Relaxed structures: P63mc CdSe(10-10) on F-43m CdTe(110)

5 cells of CdSe(10-10) on 5 of CdTe(110), with [1-21-3] along [1-1-2]; the film is strained by +2.3% and −3.5% in the plane and +0.7% along its normal. The learned potential PET-MAD placed the film on the substrate, for up to three pairs of terminations. DFT then relaxed up to 6 Å on each side of the interface, with the rest of the substrate held and the rest of the film rigid, and the same atoms of each slab alone.

The interface (110 Cd, 60 Se and 50 Te atoms), relaxed in r2SCAN+rVV10:
220
Lattice="4.6152 6.5269 0 -13.8457 13.0538 0 0 0 57.6" pbc="T T F"
Te -4.618 5.041 6.823
Te -0.002 5.041 6.823
Te -9.233 11.568 6.823
Te -4.618 11.568 6.823
Te -9.233 18.095 6.823
Cd -2.311 3.733 7.629
Cd 2.304 3.733 7.629
Cd -6.927 10.26 7.629
Cd -2.311 10.26 7.629
Cd -6.927 16.787 7.629
Cd -4.616 6.459 9.243
Cd -0.001 6.459 9.243
Cd -9.231 12.986 9.243
Cd -4.616 12.986 9.243
Cd -9.232 19.512 9.243
Te -6.926 8.105 9.371
Te -2.31 8.105 9.371
Te 2.305 8.105 9.371
Te -11.541 14.632 9.371
Te -6.926 14.632 9.371
Cd -2.308 3.264 11.633
Cd 2.308 3.263 11.633
Te -4.615 4.895 11.633
Te 0 4.895 11.633
Cd -6.923 9.79 11.633
Cd -2.308 9.79 11.633
Te -9.23 11.422 11.633
Te -4.615 11.422 11.633
Cd -6.923 16.317 11.633
Te -9.23 17.949 11.633
Cd 0 0 13.941
Cd -4.615 6.527 13.941
Cd 0 6.527 13.941
Te -6.923 8.159 13.941
Te -2.308 8.159 13.941
Te 2.308 8.159 13.941
Cd -9.23 13.054 13.941
Cd -4.615 13.054 13.941
Te -11.538 14.686 13.941
Te -6.923 14.686 13.941
Cd -2.308 3.264 16.249
Cd 2.308 3.263 16.249
Te -4.615 4.895 16.249
Te 0 4.895 16.249
Cd -6.923 9.79 16.249
Cd -2.308 9.79 16.249
Te -9.23 11.422 16.249
Te -4.615 11.422 16.249
Cd -6.923 16.317 16.249
Te -9.23 17.949 16.249
Cd 0 0 18.556
Cd -4.615 6.527 18.556
Cd 0 6.527 18.556
Te -6.923 8.159 18.556
Te -2.308 8.159 18.556
Te 2.308 8.159 18.556
Cd -9.23 13.054 18.556
Cd -4.615 13.054 18.556
Te -11.538 14.686 18.556
Te -6.923 14.686 18.556
Cd -2.308 3.264 20.864
Cd 2.308 3.263 20.864
Te -4.615 4.895 20.864
Te 0 4.895 20.864
Cd -6.923 9.79 20.864
Cd -2.308 9.79 20.864
Te -9.23 11.422 20.864
Te -4.615 11.422 20.864
Cd -6.923 16.317 20.864
Te -9.23 17.949 20.864
Cd 0 0 23.172
Cd -4.615 6.527 23.172
Cd 0 6.527 23.172
Te -6.923 8.159 23.172
Te -2.308 8.159 23.172
Te 2.308 8.159 23.172
Cd -9.23 13.054 23.172
Cd -4.615 13.054 23.172
Te -11.538 14.686 23.172
Te -6.923 14.686 23.172
Te -0.063 4.67 25.306
Cd -2.098 9.98 25.348
Te -4.632 11.232 25.381
Te -9.219 11.322 25.393
Cd -11.432 16.384 25.439
Cd -7.013 16.37 25.419
Cd -2.547 3.239 25.504
Cd -6.962 9.623 25.575
Te -9.228 18.098 25.587
Te -4.554 5.213 25.675
Cd 0.12 6.738 27.034
Cd -9.12 13.449 27.128
Cd -4.782 13.003 27.483
Te -1.989 8.41 27.694
Te -6.841 14.802 27.67
Cd -0.085 0.36 27.785
Te -11.445 14.786 27.787
Cd -4.521 7.281 27.929
Te 2.152 8.318 27.875
Te -7.154 8.146 27.991
Se -1.996 4.681 30.201
Se -5.569 12.376 30.239
Cd -1.791 9.214 30.49
Se -7.803 16.409 30.509
Se -0.142 0.551 30.568
Se -4.217 8.257 30.635
Cd -3.221 13.464 30.731
Cd -11.626 14.736 30.67
Cd 0.201 5.571 31.124
Cd -10.112 10.675 31.132
Cd -1.773 2.405 31.502
Cd -7.175 14.07 31.53
Se -1.556 11.622 31.615
Se 0.29 8.073 31.729
Se -9.727 13.18 31.671
Cd -3.626 5.976 31.797
Cd -5.52 10.232 31.751
Se 2.142 4.021 31.85
Se -8.035 9.297 31.856
Cd -9.196 17.958 32.025
Se -1.142 2.644 34.145
Cd -0.414 7.571 34.239
Cd -2.256 11.463 34.191
Cd -10.459 12.834 34.19
Se -6.646 14.39 34.164
Cd 1.31 3.574 34.33
Se -2.883 6.586 34.256
Cd -8.81 8.813 34.336
Se -4.732 10.529 34.253
Se -8.313 18.41 34.415
Cd -2.731 4.288 35.499
Se 1.261 5.947 35.498
Cd 3.731 6.899 35.499
Se -7.047 7.253 35.498
Cd -4.577 8.204 35.499
Se -0.585 9.863 35.498
Se -8.893 11.169 35.498
Cd -6.423 12.12 35.499
Se -10.739 15.085 35.498
Cd -8.269 16.037 35.499
Se -0.123 0.724 38.007
Se -1.969 4.641 38.007
Cd 0.499 5.595 38.007
Se -3.816 8.557 38.007
Cd -1.347 9.511 38.007
Cd -9.654 10.816 38.007
Se -5.662 12.473 38.007
Cd -3.193 13.427 38.007
Cd -11.5 14.733 38.007
Se -7.508 16.389 38.007
Cd -1.808 2.33 39.273
Se 2.184 3.989 39.272
Cd -3.654 6.246 39.273
Se 0.338 7.905 39.272
Se -7.97 9.211 39.272
Cd -5.5 10.162 39.273
Se -1.508 11.821 39.272
Se -9.816 13.127 39.272
Cd -7.346 14.079 39.273
Cd -9.192 17.995 39.273
Se -1.046 2.682 41.781
Cd 1.422 3.637 41.781
Se -2.893 6.599 41.781
Cd -0.424 7.553 41.781
Cd -8.731 8.858 41.781
Se -4.739 10.515 41.781
Cd -2.27 11.469 41.781
Cd -10.577 12.775 41.781
Se -6.585 14.431 41.781
Se -8.431 18.347 41.781
Cd -2.731 4.288 43.047
Se 1.261 5.947 43.046
Cd 3.731 6.899 43.047
Se -7.047 7.253 43.046
Cd -4.577 8.204 43.047
Se -0.585 9.863 43.046
Se -8.893 11.169 43.046
Cd -6.423 12.12 43.047
Se -10.739 15.085 43.046
Cd -8.269 16.037 43.047
Se -0.123 0.724 45.554
Se -1.969 4.641 45.554
Cd 0.499 5.595 45.555
Se -3.816 8.557 45.554
Cd -1.347 9.511 45.555
Cd -9.654 10.816 45.555
Se -5.662 12.473 45.554
Cd -3.193 13.427 45.555
Cd -11.5 14.733 45.555
Se -7.508 16.389 45.554
Cd -1.851 2.307 46.756
Cd -3.697 6.223 46.756
Cd -5.543 10.139 46.756
Cd -7.389 14.055 46.756
Cd -9.235 17.972 46.756
Se 2.141 3.971 46.851
Se 0.295 7.887 46.851
Se -8.012 9.192 46.851
Se -1.551 11.803 46.851
Se -9.858 13.109 46.851
Se -1.1 2.672 49.276
Se -2.946 6.588 49.276
Se -4.792 10.504 49.276
Se -6.638 14.42 49.276
Se -8.484 18.336 49.276
Cd 1.451 3.593 49.419
Cd -0.395 7.51 49.419
Cd -8.703 8.815 49.419
Cd -2.241 11.426 49.419
Cd -10.549 12.731 49.419
Cd -3.192 4.083 49.928
Cd 3.269 6.694 49.928
Cd -5.038 7.999 49.928
Cd -6.884 11.915 49.928
Cd -8.73 15.831 49.928
Se 1.069 5.812 50.782
Se -7.238 7.117 50.782
Se -0.777 9.728 50.782
Se -9.085 11.033 50.782
Se -10.931 14.95 50.782

The strained slab of P63mc CdSe(10-10) alone (60 Cd and 60 Se atoms), relaxed in r2SCAN+rVV10:
120
Lattice="4.6152 6.5269 0 -13.8457 13.0538 0 0 0 33.6" pbc="T T F"
Se -0.311 0.59 6.546
Se -2.156 4.507 6.546
Se -4.003 8.422 6.545
Se -5.847 12.339 6.546
Se -7.695 16.255 6.546
Cd 0.044 5.389 7.399
Cd -1.802 9.305 7.398
Cd -10.109 10.609 7.399
Cd -3.647 13.223 7.399
Cd -11.956 14.526 7.4
Cd -1.775 2.288 7.907
Cd -3.621 6.204 7.907
Cd -5.466 10.121 7.907
Cd -7.313 14.036 7.907
Cd -9.16 17.953 7.907
Se 2.136 3.977 8.053
Se 0.29 7.894 8.053
Se -8.016 9.2 8.054
Se -1.556 11.81 8.053
Se -9.863 13.115 8.052
Se -1.083 2.663 10.476
Se -2.929 6.58 10.476
Se -4.774 10.496 10.476
Se -6.621 14.412 10.476
Se -8.466 18.328 10.476
Cd 1.384 3.612 10.57
Cd -0.462 7.528 10.571
Cd -8.77 8.834 10.572
Cd -2.308 11.445 10.571
Cd -10.614 12.75 10.57
Cd -2.724 4.287 11.772
Se 1.267 5.946 11.771
Cd 3.737 6.898 11.772
Se -7.04 7.252 11.771
Cd -4.571 8.203 11.772
Se -0.579 9.862 11.771
Se -8.887 11.168 11.771
Cd -6.417 12.12 11.772
Se -10.733 15.084 11.771
Cd -8.263 16.036 11.772
Se -0.117 0.723 14.28
Se -1.963 4.639 14.28
Cd 0.505 5.594 14.28
Se -3.809 8.556 14.28
Cd -1.341 9.51 14.28
Cd -9.648 10.815 14.28
Se -5.655 12.472 14.28
Cd -3.187 13.426 14.28
Cd -11.494 14.732 14.28
Se -7.502 16.388 14.28
Cd -1.801 2.329 15.546
Se 2.19 3.988 15.545
Cd -3.648 6.245 15.546
Se 0.344 7.904 15.545
Se -7.964 9.21 15.545
Cd -5.494 10.161 15.546
Se -1.502 11.82 15.545
Se -9.81 13.126 15.545
Cd -7.34 14.078 15.546
Cd -9.186 17.994 15.546
Se -1.04 2.681 18.053
Cd 1.428 3.636 18.054
Se -2.886 6.598 18.053
Cd -0.418 7.552 18.054
Cd -8.725 8.857 18.054
Se -4.732 10.514 18.053
Cd -2.264 11.468 18.054
Cd -10.571 12.774 18.054
Se -6.579 14.43 18.053
Se -8.425 18.346 18.053
Cd -2.724 4.287 19.32
Se 1.267 5.946 19.319
Cd 3.737 6.898 19.32
Se -7.04 7.252 19.319
Cd -4.571 8.203 19.32
Se -0.579 9.862 19.319
Se -8.887 11.168 19.319
Cd -6.417 12.12 19.32
Se -10.733 15.084 19.319
Cd -8.263 16.036 19.32
Se -0.117 0.723 21.827
Se -1.963 4.639 21.827
Cd 0.505 5.594 21.828
Se -3.809 8.556 21.827
Cd -1.341 9.51 21.828
Cd -9.648 10.815 21.828
Se -5.655 12.472 21.827
Cd -3.187 13.426 21.828
Cd -11.494 14.732 21.828
Se -7.502 16.388 21.827
Cd -1.845 2.306 23.029
Cd -3.691 6.222 23.029
Cd -5.537 10.138 23.029
Cd -7.383 14.054 23.029
Cd -9.229 17.971 23.029
Se 2.147 3.97 23.124
Se 0.301 7.886 23.124
Se -8.006 9.191 23.124
Se -1.545 11.802 23.124
Se -9.852 13.108 23.124
Se -1.094 2.671 25.549
Se -2.94 6.587 25.549
Se -4.786 10.503 25.549
Se -6.632 14.419 25.549
Se -8.478 18.335 25.549
Cd 1.457 3.592 25.693
Cd -0.389 7.509 25.693
Cd -8.697 8.814 25.693
Cd -2.235 11.425 25.693
Cd -10.543 12.73 25.693
Cd -3.186 4.082 26.201
Cd 3.276 6.693 26.201
Cd -5.032 7.998 26.201
Cd -6.878 11.914 26.201
Cd -8.724 15.83 26.201
Se 1.075 5.811 27.055
Se -7.232 7.116 27.055
Se -0.771 9.727 27.055
Se -9.078 11.032 27.055
Se -10.925 14.949 27.055
